Relaxed point defects in CaGe2O5 (P-1)

Each is one defect in a periodic cell, named by the atoms that it adds and removes. Nearby atoms may have rearranged, and its site needn't be the most stable one. Unless it was free, the lattice is the bulk crystal's, which may come from another functional.

One interstitial Cl atom (Ca10ClGe20O50, charge -1), loosely relaxed in r2SCAN:
81
Lattice="-0.166 7.5988 -6.3413 0.797 8.3054 6.3053 9.2472 5.3055 0.0022" pbc="T T T"
O 1.537 7.782 -5.687
Ca 5.621 10.687 -4.896
O 8.887 11.713 -4.883
Ge 2.691 8.671 -4.69
O 6.594 12.537 -3.682
O 2.949 7.27 -3.605
O 2.222 9.956 -3.553
O 7.495 9.987 -3.549
Ge 4.608 6.55 -3.152
Ge 8.27 11.712 -3.18
Ge 2.901 11.769 -3.187
O 5.387 8.283 -2.793
O 9.039 13.534 -2.813
O 0.682 5.687 -2.738
O 3.63 13.467 -2.697
O 4.59 10.998 -2.636
O 8.398 16.295 -2.475
Ge 0.942 4.285 -1.656
Ge 4.797 9.523 -1.686
Ge 3.147 14.82 -1.656
O 2.031 11.549 -1.573
Ge 8.613 14.759 -1.608
O 5.916 16.886 -1.579
Ca 1.85 7.431 -1.471
O 7.513 11.656 -1.523
Ca 5.563 12.839 -1.458
O 4.012 6.569 -1.443
Ca 7.253 7.564 -1.429
Ca 9.348 18.1 -1.392
O 1.588 14.4 -0.935
O 4.824 3.991 -0.77
O 8.673 9.291 -0.79
O 2.123 5.173 -0.698
O 3.321 9.238 -0.744
O 7.114 14.483 -0.739
O 4.502 14.774 -0.502
O 0.651 9.45 -0.393
O 6.044 9.564 -0.405
Cl 1.885 2.705 0.03
Ge 3.843 5.465 0.017
Ge 2.217 10.628 -0.011
Ge 7.653 10.654 0.004
Ge 6.03 15.902 -0.03
Ge 9.836 21.099 -0.05
O 3.781 11.803 0.376
O 7.633 16.999 0.387
O 5.471 6.416 0.465
O 9.183 11.776 0.474
O 1.111 12.02 0.726
O 6.565 12.066 0.73
O 4.989 17.279 0.723
O 8.22 6.669 0.77
O 2.836 6.852 0.901
Ca 4.325 8.46 1.382
Ca 8.114 13.712 1.442
Ca 2.589 13.83 1.44
O 3.87 4.365 1.499
O 6.172 14.92 1.502
Ge 1.284 6.427 1.636
O 2.4 9.708 1.551
O 7.775 9.664 1.554
Ge 5.062 11.801 1.6
Ge 6.727 6.391 1.687
Ge 8.881 17.037 1.667
Ca 9.491 8.27 1.864
O 5.273 10.276 2.486
O 1.383 4.933 2.581
O 9.09 15.566 2.619
O 0.801 7.786 2.671
O 6.255 7.766 2.69
O 4.632 13.058 2.769
Ge 1.532 9.485 3.161
Ge 6.922 9.486 3.158
O 2.23 11.286 3.546
O 7.6 11.199 3.623
O 3.215 8.711 3.732
O 7.083 14.023 3.654
Ca 4.342 10.639 4.524
Ge 7.119 12.57 4.627
O 0.731 9.295 4.814
O 8.369 12.545 5.856

One interstitial Cl atom (Ca10ClGe20O50, charge +1), loosely relaxed in r2SCAN:
81
Lattice="-0.166 7.5988 -6.3413 0.797 8.3054 6.3053 9.2472 5.3055 0.0022" pbc="T T T"
O 1.496 8.647 -6.096
Ge 2.792 8.523 -4.904
Ca 5.684 10.688 -4.9
O 0.014 6.746 -4.727
O 2.426 10.072 -3.98
O 2.922 7.176 -3.794
O 7.622 9.998 -3.781
O 6.685 12.518 -3.758
Cl 1.028 9.075 -3.188
Ge 8.311 11.648 -3.212
Ge 3 11.814 -3.162
O 5.272 8.14 -2.668
O 0.775 5.649 -2.635
O 4.627 10.941 -2.617
O 3.686 13.463 -2.593
O 8.39 16.288 -2.575
O 8.88 13.398 -2.4
Ge 0.97 4.186 -1.671
O 3.676 6.221 -1.569
Ge 4.773 9.474 -1.642
O 2.053 11.41 -1.648
O 7.465 11.439 -1.61
Ge 3.179 14.84 -1.612
O 5.877 16.794 -1.613
Ca 7.205 7.501 -1.465
Ca 5.626 12.777 -1.473
Ge 8.52 14.946 -1.459
Ca 9.459 18.126 -1.516
Ca 1.753 7.392 -1.274
O 3.275 9.144 -0.758
O 8.715 9.17 -0.788
O 4.904 3.873 -0.72
O 7.027 14.436 -0.722
O 1.688 14.46 -0.743
O 2.224 4.21 -0.399
O 6.032 9.479 -0.378
O 0.58 9.501 -0.284
O 4.392 14.877 -0.311
Ge 3.855 5.301 -0.009
Ge 2.24 10.575 -0.02
Ge 7.623 10.563 -0.022
Ge 6.053 15.88 -0.032
O 7.727 16.875 0.236
O 5.451 6.386 0.345
O 3.815 11.68 0.332
O 9.254 11.652 0.37
O 8.208 6.719 0.729
O 1.175 12 0.676
O 6.573 11.989 0.688
O 5.086 17.326 0.661
O 2.763 6.694 0.756
Ca 0.479 3.171 1.239
Ca 4.274 8.362 1.434
O 2.381 9.636 1.535
O 7.801 9.641 1.539
Ca 2.651 13.641 1.45
Ca 8.059 13.62 1.503
O 6.233 14.971 1.55
Ge 8.93 16.926 1.545
O 4.017 4.429 1.579
Ge 1.263 6.372 1.639
Ge 6.707 6.389 1.612
Ge 5.083 11.674 1.588
O 1.455 4.909 2.602
O 6.207 7.721 2.64
O 5.249 10.223 2.567
O 4.628 13.006 2.643
O 9.083 15.524 2.589
O 0.78 7.706 2.672
Ge 1.514 9.432 3.136
Ge 6.92 9.436 3.142
Ge 5.355 14.733 3.135
O 2.249 11.157 3.601
O 7.647 11.163 3.631
O 3.193 8.643 3.686
O 7.026 13.946 3.711
Ge 7.193 12.493 4.688
O 9.896 14.532 4.741
Ca 4.214 10.544 4.775
O 8.461 12.486 5.945
Ge 10.038 13.592 6.295

One interstitial Cl atom (Ca10ClGe20O50, atomic moments summing to 0.9 μB), relaxed in r2SCAN:
81
Lattice="-0.166 7.5988 -6.3413 0.797 8.3054 6.3053 9.2472 5.3055 0.0022" pbc="T T T"
O 1.502 8.63 -6.085
Ca 5.654 10.666 -4.89
Ge 2.755 8.636 -4.82
O -0.001 6.748 -4.703
O 2.583 10.352 -4.282
O 2.944 7.213 -3.795
O 7.623 10.009 -3.824
O 6.68 12.522 -3.759
Cl 1.031 9.077 -3.187
Ge 8.291 11.631 -3.182
Ge 3.023 11.829 -3.189
O 5.293 8.157 -2.66
O 0.764 5.593 -2.646
O 4.633 10.938 -2.612
O 8.369 16.249 -2.577
O 3.691 13.452 -2.548
O 8.726 13.108 -2.086
O 2.067 11.407 -1.67
Ge 0.975 4.165 -1.645
O 3.684 6.23 -1.591
Ge 4.788 9.483 -1.619
O 7.321 11.211 -1.648
Ge 3.188 14.836 -1.589
Ge 8.558 14.826 -1.553
O 5.854 16.787 -1.62
Ca 7.208 7.484 -1.455
Ca 5.661 12.796 -1.482
Ca 9.46 18.092 -1.512
Ca 1.741 7.378 -1.323
O 3.267 9.141 -0.771
O 4.903 3.878 -0.724
O 8.732 9.132 -0.75
O 1.685 14.459 -0.734
O 7.049 14.48 -0.716
O 2.247 4.239 -0.392
O 5.985 9.428 -0.295
O 0.562 9.528 -0.288
O 4.429 14.824 -0.324
Ge 3.878 5.336 -0.027
Ge 7.602 10.525 -0.004
Ge 2.23 10.571 -0.043
Ge 0.633 15.89 -0.026
Ge 6.055 15.885 -0.033
O 5.493 6.434 0.266
O 3.817 11.674 0.326
O 7.68 16.947 0.259
O 9.233 11.623 0.36
O 2.747 6.73 0.719
O 8.212 6.721 0.741
O 1.179 12.004 0.663
O 6.577 11.984 0.693
O 5.06 17.29 0.651
Ca 0.491 3.179 1.291
Ca 4.271 8.378 1.424
Ca 8.069 13.646 1.449
Ca 2.651 13.676 1.443
O 2.382 9.656 1.535
Ge 8.924 16.931 1.521
O 4.155 4.647 1.617
Ge 1.257 6.391 1.612
Ge 6.691 6.379 1.59
O 7.795 9.632 1.56
Ge 5.077 11.681 1.587
O 6.256 14.981 1.554
O 1.469 4.964 2.614
O 0.764 7.733 2.63
O 6.186 7.705 2.63
O 5.245 10.236 2.578
O 4.623 13.029 2.621
O 9.089 15.543 2.588
Ge 1.514 9.432 3.136
Ge 5.368 14.75 3.122
Ge 6.908 9.417 3.154
O 2.265 11.129 3.642
O 3.187 8.625 3.686
O 7.653 11.139 3.653
O 7.032 13.932 3.697
Ge 7.2 12.487 4.688
O 9.894 14.512 4.74
Ca 4.205 10.522 4.825
O 8.46 12.493 5.949
